Relaxed crystal structures

Sr3In2O6 (I4/mmm), relaxed in r2SCAN:
{"group": "I4/mmm", "cell": {"a": 4.12, "c": 20.379}, "sites": [["Sr", "2a", 0, 0, 0], ["Sr", "4e", 0, 0, 0.1828], ["In", "4e", 0, 0, 0.3997], ["O", "4e", 0, 0, 0.2984], ["O", "8g", 0, 0.5, 0.0806]]}
